Relaxed point defects in MgCu2O4 (I41/a)

Each is one defect in a periodic cell, named by the atoms that it adds and removes. Nearby atoms may have rearranged, and its site needn't be the most stable one. Unless it was free, the lattice is the bulk crystal's, which may come from another functional.

Mg in place of one O atom (Cu24Mg13O47, charge +3, atomic moments summing to 0.9 μB), loosely relaxed in r2SCAN:
84
Lattice="-8.0524 2.6841 -4.6565 -2.6841 8.0524 4.6565 2.6841 8.0524 -4.6565" pbc="T T T"
O -4.357 10.725 -7.983
Cu -6.666 9.404 -7.053
Cu -6.681 14.718 -6.955
Cu -1.365 9.359 -6.938
Cu -4.073 9.356 -6.785
Mg -4.595 12.153 -6.557
O -6.208 7.789 -6.312
O -6.26 13.098 -6.171
O -6.975 4.983 -5.458
O -6.903 10.273 -5.446
O -6.974 15.577 -5.356
O -3.747 8.437 -5.307
O -1.554 10.113 -5.277
Cu -5.361 5.405 -4.688
Cu -5.392 7.998 -4.664
Cu -0.042 7.968 -4.71
Cu -5.369 10.543 -4.556
Cu 0.05 10.667 -4.621
Cu -5.437 13.459 -4.546
Mg -8.249 4.037 -4.262
O -3.74 11.238 -4.134
O -3.747 5.817 -3.95
O -1.609 7.487 -3.939
O -6.985 7.582 -3.928
O -1.48 12.944 -3.906
O -7.013 12.915 -3.847
Mg -2.659 3.999 -3.501
Mg -8.053 9.355 -3.482
Mg -2.701 14.742 -3.482
Mg -8.093 14.762 -3.472
Mg -2.619 9.342 -3.419
O -0.826 5.072 -3.059
O -6.214 5.192 -3.095
O -4.545 8.272 -3.065
O 0.877 8.316 -3.142
O -6.266 15.895 -3.061
O -0.781 10.45 -3.008
O -4.521 13.701 -3.01
O -4.505 2.994 -2.86
O -6.303 10.44 -2.936
Cu -3.992 6.693 -2.352
Cu -4.009 12.056 -2.411
Cu -1.299 6.682 -2.329
Cu -6.693 6.758 -2.321
Cu -1.306 12.04 -2.318
Cu -6.775 12.056 -2.253
O -3.526 10.444 -1.713
O -1.812 2.849 -1.604
O -3.353 5.145 -1.611
O -7.208 8.327 -1.581
O -1.801 8.291 -1.622
O -1.88 13.621 -1.638
O -7.192 13.696 -1.604
O -3.598 15.767 -1.642
Mg 0.001 4.068 -1.306
O -9.086 10.516 -1.327
Mg -5.395 9.407 -1.1
Mg -0.024 9.361 -1.113
Mg -5.343 14.667 -1.115
Mg -4.834 4.009 -0.868
O -6.506 5.692 -0.773
O -4.292 7.542 -0.764
O -0.975 5.875 -0.707
O -1.082 11.2 -0.72
O -4.271 12.813 -0.741
O -6.581 11.205 -0.622
Cu -2.7 10.689 -0.069
Cu -2.553 5.384 0.026
Cu -2.677 8.01 -0.036
Cu -8.083 8.115 0.01
Cu -2.676 13.365 -0.02
Cu -8.161 10.852 0.251
O -4.314 10.218 0.647
O -1.054 3.176 0.72
O -6.483 8.58 0.734
O -1.066 13.919 0.658
O -1.085 8.446 0.777
O -3.565 7.727 1.519
O -1.863 10.93 1.542
O -1.758 5.607 1.656
Cu -4.077 9.325 2.22
Cu -1.374 9.36 2.342
Mg -2.762 6.6 3.289
O -3.85 8.38 3.762

Cu in place of one Mg atom (Cu65Mg31O128, charge +1, atomic moments summing to 1.9 μB), relaxed in r2SCAN:
224
Lattice="0 -10.7366 -9.313 -10.7366 0 -9.313 10.7366 0 -9.313" pbc="T T T"
Cu 0.001 -9.395 -26.385
O 0.855 -10.452 -24.876
O -0.853 -8.338 -24.878
Mg -2.735 -9.399 -24.375
Mg 2.736 -9.392 -24.373
Cu 0.021 -8.053 -23.264
O -3.763 -10.236 -22.563
O 1.59 -10.243 -22.561
O 3.763 -8.555 -22.563
O -1.59 -8.548 -22.562
Mg -2.695 -6.707 -22.102
O 0.851 -7.785 -21.658
O -0.844 -5.632 -21.674
Cu -4.032 -9.396 -20.946
Cu -1.345 -9.398 -20.947
Cu 1.346 -9.393 -20.946
Cu 4.033 -9.395 -20.946
O -1.845 -7.797 -20.237
O 3.533 -7.79 -20.236
O -3.529 -5.632 -20.239
O 1.842 -5.623 -20.239
Mg -5.372 -6.71 -19.782
Mg -0.002 -6.703 -19.778
Mg 5.375 -6.71 -19.782
O -6.474 -10.241 -19.329
O -1.083 -10.241 -19.339
O 4.299 -10.235 -19.332
O -4.298 -8.556 -19.333
O 6.473 -8.55 -19.329
O 1.084 -8.55 -19.338
O -1.086 -4.868 -19.342
O 1.079 -3.169 -19.342
Cu -8.083 -10.707 -18.609
Cu 2.691 -10.734 -18.623
Cu 8.088 -10.735 -18.634
Cu -2.691 -8.057 -18.623
Cu 2.689 -8.05 -18.624
Cu 8.082 -8.082 -18.61
Cu -2.689 -5.37 -18.626
Cu 2.684 -5.364 -18.625
O -6.487 -7.565 -17.897
O -1.087 -7.552 -17.916
O 4.291 -7.552 -17.908
O -4.293 -5.873 -17.911
O 1.08 -5.862 -17.915
O 6.455 -5.879 -17.911
O -1.078 -2.179 -17.914
O 1.036 -0.428 -17.883
Mg -5.376 -9.394 -17.457
Mg 0 -9.395 -17.457
Mg 5.376 -9.396 -17.457
Mg -5.368 -4.027 -17.459
Mg -0.009 -4.031 -17.469
O -7.229 -10.464 -16.994
O -1.843 -10.481 -17.015
O 3.532 -10.475 -17.01
O 8.977 -10.446 -17.018
O -8.977 -8.344 -17.018
O -3.532 -8.315 -17.01
O 1.844 -8.309 -17.014
O 7.23 -8.326 -16.994
O -1.847 -5.107 -17.014
O 3.524 -5.103 -17.01
O -3.519 -2.945 -17.007
O 1.826 -2.919 -17.019
Cu -6.72 -6.709 -16.29
Cu -4.03 -6.712 -16.296
Cu -1.344 -6.71 -16.303
Cu 1.343 -6.705 -16.303
Cu 4.027 -6.708 -16.295
Cu 6.716 -6.717 -16.294
Cu 9.401 -6.724 -16.3
Cu -4.016 -1.345 -16.29
Cu -1.334 -1.342 -16.298
Cu 1.336 -1.329 -16.299
Cu 4.021 -1.337 -16.295
O -4.529 -10.48 -15.578
O 0.843 -10.476 -15.596
O 6.214 -10.48 -15.577
O -6.213 -8.311 -15.577
O -0.842 -8.314 -15.596
O 4.529 -8.311 -15.578
O -4.53 -5.109 -15.583
O 0.842 -5.1 -15.588
O 6.214 -5.112 -15.585
O -6.205 -2.945 -15.582
O -0.851 -2.945 -15.585
O 4.523 -2.941 -15.585
Mg -2.681 -9.394 -15.136
Mg 2.683 -9.396 -15.136
Mg -2.69 -4.035 -15.132
Mg 2.688 -4.031 -15.129
Mg 8.05 -4.023 -15.129
O -9.122 -7.557 -14.68
O -3.768 -7.552 -14.681
O 6.972 -7.551 -14.671
O 1.606 -7.55 -14.693
O -6.971 -5.864 -14.678
O -1.602 -5.867 -14.689
O 3.767 -5.868 -14.681
O 9.142 -5.883 -14.691
O -3.764 -2.19 -14.677
O 1.596 -2.172 -14.691
O -1.614 -0.496 -14.681
O 3.766 -0.503 -14.672
Cu -5.365 -8.053 -13.963
Cu 0 -8.05 -13.985
Cu 5.364 -8.05 -13.961
Cu -10.732 -5.369 -13.972
Cu -5.367 -5.366 -13.965
Cu 0.001 -5.368 -13.974
Cu 5.37 -5.369 -13.969
Cu -5.369 -2.687 -13.965
Cu -0.004 -2.685 -13.972
Cu 5.367 -2.685 -13.969
Cu -5.371 -0.001 -13.963
Cu -0.021 -0.002 -13.951
Cu 5.374 -0.004 -13.96
O 1.605 -10.251 -13.267
O -1.605 -8.54 -13.268
O -9.135 -4.867 -13.253
O -3.763 -4.869 -13.253
O 1.602 -4.864 -13.26
O 6.973 -4.869 -13.254
O -6.973 -3.185 -13.253
O -1.601 -3.187 -13.253
O 3.764 -3.185 -13.255
O 9.136 -3.191 -13.26
O -3.762 -10.238 -13.248
O 3.763 -8.552 -13.248
Mg -8.038 -6.698 -12.791
Mg -2.683 -6.711 -12.81
Mg 2.684 -6.705 -12.813
Mg -2.699 -1.356 -12.79
Mg 2.695 -1.348 -12.789
O 0.848 -7.787 -12.378
O -0.84 -5.636 -12.359
O 4.527 -5.63 -12.354
O 0.844 -2.422 -12.361
O 6.21 -2.425 -12.354
O -4.522 -7.794 -12.348
O 6.205 -7.794 -12.347
O -6.204 -5.628 -12.349
O -4.532 -2.426 -12.349
O -6.214 -0.26 -12.347
O -0.851 -0.271 -12.345
O 4.532 -0.26 -12.346
Cu -1.342 -9.399 -11.665
Cu 1.341 -9.393 -11.665
Cu -4.017 -9.396 -11.633
Cu 4.017 -9.395 -11.633
Cu -9.397 -4.02 -11.641
Cu -6.709 -4.025 -11.639
Cu -4.028 -4.029 -11.639
Cu -1.339 -4.035 -11.641
Cu 1.345 -4.025 -11.644
Cu 4.027 -4.027 -11.64
Cu 6.711 -4.027 -11.64
Cu 9.393 -4.029 -11.644
O -1.828 -7.801 -10.917
O 3.521 -7.789 -10.917
O -3.523 -5.632 -10.927
O 1.846 -5.626 -10.929
O -7.213 -2.422 -10.927
O -1.841 -2.432 -10.927
O 3.53 -2.422 -10.927
O 8.891 -2.428 -10.93
O -8.909 -0.253 -10.916
O -3.533 -0.264 -10.922
O 1.845 -0.258 -10.923
O 7.215 -0.265 -10.916
Mg 0.015 -6.722 -10.526
Mg 0.003 -1.351 -10.465
Mg -5.374 -1.344 -10.469
Mg 5.372 -1.344 -10.468
O -1.084 -10.26 -10.083
O 1.083 -8.531 -10.083
O -6.448 -4.865 -10.023
O -1.078 -4.886 -10.03
O 4.286 -4.869 -10.024
O -4.288 -3.189 -10.023
O 1.087 -3.186 -10.029
O 6.451 -3.186 -10.023
Cu 2.648 -8.055 -9.322
Cu -2.681 -5.386 -9.316
Cu 2.684 -5.37 -9.311
Cu -8.055 -2.667 -9.316
Cu -2.684 -2.69 -9.312
Cu 2.69 -2.684 -9.314
Cu 8.052 -2.684 -9.311
Cu -2.689 -0.004 -9.311
O -1.037 -7.622 -8.572
O 1.079 -5.873 -8.599
O -6.455 -2.174 -8.598
O -1.079 -2.192 -8.603
O 4.293 -2.181 -8.598
O -4.291 -0.502 -8.595
O 1.087 -0.502 -8.603
O 6.487 -0.489 -8.583
Mg 0.009 -4.023 -8.156
Mg -5.369 -4.027 -8.149
O -1.826 -5.134 -7.706
O 3.521 -5.109 -7.695
O -3.524 -2.951 -7.697
O 1.848 -2.947 -7.701
Cu 1.334 -6.711 -6.984
Cu -4.026 -1.346 -6.982
Cu -1.342 -1.349 -6.99
Cu 1.345 -1.343 -6.99
Cu 4.031 -1.342 -6.983
O 0.853 -5.108 -6.271
O -0.841 -2.954 -6.275
Mg 2.691 -4.019 -5.819
O -3.767 -2.186 -5.368
O 1.603 -2.186 -5.375
O -1.605 -0.504 -5.381
O 3.768 -0.502 -5.368
Cu 0 -2.686 -4.661
Cu 0.001 -0.004 -4.672
Mg -2.684 -1.349 -3.5
Mg 2.682 -1.343 -3.496
O -0.848 -0.267 -3.066
O 0.84 -2.42 -3.047
Mg -0.016 -1.332 -1.205

One Mg vacancy (Cu64Mg31O128, charge -2), relaxed in r2SCAN:
223
Lattice="0 -10.7366 -9.313 -10.7366 0 -9.313 10.7366 0 -9.313" pbc="T T T"
O 0.895 -10.549 -24.863
O -0.896 -8.22 -24.863
Cu -0.023 -8.03 -23.278
O -3.775 -10.233 -22.57
O 1.62 -10.236 -22.56
O -1.62 -8.537 -22.561
O 3.775 -8.54 -22.571
O 0.849 -7.791 -21.667
O -0.83 -5.616 -21.648
Cu -4.021 -9.385 -20.959
Cu -1.344 -9.379 -20.951
Cu 1.342 -9.393 -20.951
Cu 4.02 -9.387 -20.96
O -1.832 -7.77 -20.237
O 3.529 -7.784 -20.242
O -3.517 -5.615 -20.236
O 1.85 -5.63 -20.24
Mg -5.352 -6.699 -19.788
Mg 0.011 -6.705 -19.799
Mg 0 -1.288 -19.678
O -6.457 -10.192 -19.333
O -1.081 -10.222 -19.333
O 4.268 -10.232 -19.345
O 6.454 -8.578 -19.333
O -4.268 -8.539 -19.345
O 1.08 -8.549 -19.333
O -1.07 -4.857 -19.331
O 1.081 -3.199 -19.338
Cu -8.063 -10.715 -18.607
Cu -2.688 -10.72 -18.626
Cu 2.687 -8.051 -18.626
Cu 8.059 -8.051 -18.61
Cu -7.98 -8.01 -18.644
Cu -2.672 -8.035 -18.625
Cu -2.672 -5.353 -18.62
Cu 2.691 -5.368 -18.625
Cu 2.68 -2.69 -18.616
O 4.293 -7.554 -17.914
O -6.373 -7.521 -17.928
O -1.071 -7.536 -17.908
O 1.088 -5.871 -17.909
O -4.272 -5.848 -17.907
O 6.445 -5.849 -17.909
O -1.081 -2.19 -17.908
O 1.168 -0.695 -17.931
Mg -5.366 -9.375 -17.463
Mg 0 -9.386 -17.459
Mg 5.364 -9.396 -17.462
Mg 0.01 -4.021 -17.456
O 8.69 -10.553 -16.984
O -7.194 -10.467 -17.008
O -1.85 -10.456 -17.009
O 3.515 -10.474 -17.01
O -3.515 -8.298 -17.01
O 1.849 -8.316 -17.011
O 7.192 -8.304 -17.011
O -8.691 -8.216 -16.987
O -1.833 -5.092 -17.003
O 3.537 -5.114 -17.012
O 1.864 -3.013 -16.991
O -3.536 -2.939 -17.009
Cu -6.696 -6.706 -16.302
Cu -4.018 -6.695 -16.294
Cu -1.336 -6.698 -16.292
Cu 1.35 -6.714 -16.294
Cu 4.032 -6.714 -16.298
Cu 6.704 -6.698 -16.298
Cu 1.374 -1.406 -16.274
Cu -1.333 -1.323 -16.308
O -4.528 -10.455 -15.586
O 0.837 -10.466 -15.585
O 6.186 -10.468 -15.579
O -6.187 -8.304 -15.58
O -0.837 -8.305 -15.586
O 4.528 -8.316 -15.586
O -4.519 -5.093 -15.577
O 0.846 -5.119 -15.573
O 6.211 -5.093 -15.581
O -6.217 -2.942 -15.577
O -0.807 -2.93 -15.585
O 4.526 -2.943 -15.581
Mg -8.095 -9.385 -15.24
Mg 8.096 -9.386 -15.238
Mg -2.68 -9.374 -15.118
Mg 2.681 -9.398 -15.119
Mg -2.669 -4 -15.134
Mg 2.686 -4.034 -15.131
O -9.154 -7.552 -14.695
O 1.616 -7.555 -14.682
O -3.756 -7.536 -14.678
O 6.972 -7.541 -14.689
O -6.972 -5.867 -14.684
O -1.602 -5.857 -14.676
O 3.77 -5.869 -14.681
O -3.765 -2.168 -14.684
O -1.582 -0.482 -14.693
O 3.764 -0.495 -14.687
O 9.109 -5.81 -14.647
O 1.628 -2.225 -14.649
Cu -5.375 -10.723 -13.975
Cu -0.006 -10.728 -13.967
Cu 5.357 -10.734 -13.962
Cu -5.357 -8.039 -13.963
Cu 0.008 -8.043 -13.969
Cu 5.376 -8.048 -13.975
Cu -5.368 -5.359 -13.966
Cu 0.001 -5.365 -13.958
Cu 5.371 -5.358 -13.968
Cu 10.729 -5.349 -13.957
Cu -5.368 -2.676 -13.967
Cu 0.008 -2.685 -13.958
Cu 5.366 -2.677 -13.969
Cu 0.023 -0.004 -13.965
O -3.769 -10.217 -13.269
O 1.596 -10.234 -13.25
O 3.77 -8.555 -13.269
O -1.594 -8.535 -13.252
O -9.125 -4.868 -13.261
O 6.969 -4.851 -13.251
O -6.972 -3.172 -13.251
O -1.612 -3.166 -13.262
O 3.768 -3.184 -13.252
O -3.764 -4.863 -13.249
O 1.607 -4.87 -13.243
O 9.13 -3.162 -13.243
Mg -8.059 -6.717 -12.828
Mg -2.668 -6.709 -12.777
Mg 2.689 -6.711 -12.789
Mg 8.062 -6.696 -12.817
Mg -2.677 -1.318 -12.827
Mg 2.676 -1.339 -12.817
Mg 8.048 -1.323 -12.787
O 0.85 -7.764 -12.36
O 6.222 -7.779 -12.362
O -6.213 -5.622 -12.355
O 4.534 -5.619 -12.354
O -4.524 -2.413 -12.355
O 6.203 -2.416 -12.354
O 4.516 -0.257 -12.362
O -0.849 -0.244 -12.353
O -4.518 -7.774 -12.344
O -0.846 -5.61 -12.348
O 0.831 -2.418 -12.336
O -6.219 -0.26 -12.343
Cu -4.036 -9.393 -11.647
Cu -1.356 -9.407 -11.639
Cu 1.354 -9.36 -11.64
Cu 4.035 -9.377 -11.647
Cu -9.389 -4.029 -11.642
Cu -6.711 -4.017 -11.639
Cu -4.028 -4.017 -11.638
Cu -1.348 -4.006 -11.643
Cu 1.337 -4.024 -11.63
Cu 4.027 -4.021 -11.637
Cu 6.709 -4.015 -11.637
Cu 9.399 -4.009 -11.629
O 3.574 -7.757 -10.956
O 7.163 -0.275 -10.955
O -1.835 -7.802 -10.911
O -3.519 -5.621 -10.92
O 1.845 -5.621 -10.917
O -7.219 -2.413 -10.921
O -1.851 -2.405 -10.927
O 3.517 -2.42 -10.923
O 8.891 -2.412 -10.917
O -3.529 -0.251 -10.928
O 1.832 -0.265 -10.924
O -8.904 -0.228 -10.909
Mg -5.352 -6.716 -10.472
Mg -5.386 -1.317 -10.471
Mg -0.012 -1.329 -10.487
Mg 5.353 -1.336 -10.474
Mg -0.002 -6.742 -10.363
O -1.163 -10.279 -10.054
O 1.162 -8.486 -10.056
O -6.444 -4.866 -10.028
O 4.293 -4.861 -10.024
O -1.083 -4.834 -10.024
O -4.293 -3.168 -10.028
O 1.07 -3.177 -10.019
O 6.444 -3.174 -10.024
Cu 2.687 -5.355 -9.308
Cu -2.681 -5.343 -9.302
Cu -2.691 -2.665 -9.312
Cu 2.672 -2.682 -9.307
Cu 8.05 -2.679 -9.307
Cu 2.672 0 -9.312
Cu 7.982 -0.023 -9.33
O -1.172 -7.335 -8.619
O 1.081 -5.842 -8.595
O -6.447 -2.184 -8.596
O -1.089 -2.163 -8.595
O 4.272 -2.188 -8.593
O -4.294 -0.481 -8.601
O 1.071 -0.498 -8.596
O 6.373 -0.513 -8.615
Mg -5.369 -4.017 -8.147
Mg -0.011 -4.013 -8.142
Mg 5.369 -4.018 -8.145
O 3.535 -5.096 -7.696
O -1.865 -5.019 -7.676
O -3.539 -2.921 -7.699
O 1.832 -2.943 -7.692
Cu 1.332 -6.71 -6.996
Cu -1.378 -6.627 -6.96
Cu -6.707 -1.337 -6.983
Cu -4.034 -1.321 -6.986
Cu -1.351 -1.32 -6.98
Cu 1.334 -1.337 -6.98
Cu 4.017 -1.34 -6.98
Cu 6.694 -1.33 -6.989
O 0.807 -5.104 -6.271
O -0.846 -2.916 -6.26
Mg -2.687 -4.001 -5.818
Mg 2.669 -4.035 -5.821
O -3.77 -2.166 -5.369
O 1.602 -2.178 -5.364
O -1.615 -0.48 -5.367
O 3.756 -0.499 -5.365
Cu 0 -2.669 -4.646
Mg 2.67 -1.326 -3.465
O 0.847 -2.423 -3.035
O -0.848 -0.267 -3.043
